Relaxed structures: ZrFe3B2

In ZrFe3B2, a fraction x of the Fe atoms was replaced by Os. Every composition used one cell of 6 atoms with 3 of these sites, and the atoms and the lattice relaxed.

ZrFe3B2 (P6/mmm), spin-polarized, relaxed in MS-B86bl (VASP):
{"group": "P6/mmm", "cell": {"a": 4.893, "c": 3.037}, "sites": [["B", "2c", "1/3", "2/3", 0], ["Fe", "3g", 0, 0.5, 0.5], ["Zr", "1a", 0, 0, 0]]}

ZrFe2OsB2 (Cmmm), spin-polarized, unstable to distortion according to a learned potential, relaxed in MS-B86bl (VASP):
{"group": "Cmmm", "cell": {"a": 4.936, "b": 9.042, "c": 3.056}, "sites": [["B", "4i", 0, 0.3247, 0], ["Fe", "4f", 0.25, 0.25, 0.5], ["Os", "2c", 0, 0.5, 0.5], ["Zr", "2a", 0, 0, 0]]}

ZrFeOs2B2 (Cmmm), spin-polarized, unstable to distortion according to a learned potential, relaxed in MS-B86bl (VASP):
{"group": "Cmmm", "cell": {"a": 5.56, "b": 8.759, "c": 3.011}, "sites": [["B", "4i", 0, 0.3361, 0], ["Fe", "2c", 0, 0.5, 0.5], ["Os", "4f", 0.25, 0.25, 0.5], ["Zr", "2a", 0, 0, 0]]}

ZrOs3B2 (P6/mmm), unstable to distortion according to a learned potential, relaxed in MS-B86bl (VASP):
{"group": "P6/mmm", "cell": {"a": 5.476, "c": 2.961}, "sites": [["B", "2c", "1/3", "2/3", 0], ["Os", "3g", 0, 0.5, 0.5], ["Zr", "1a", 0, 0, 0]]}
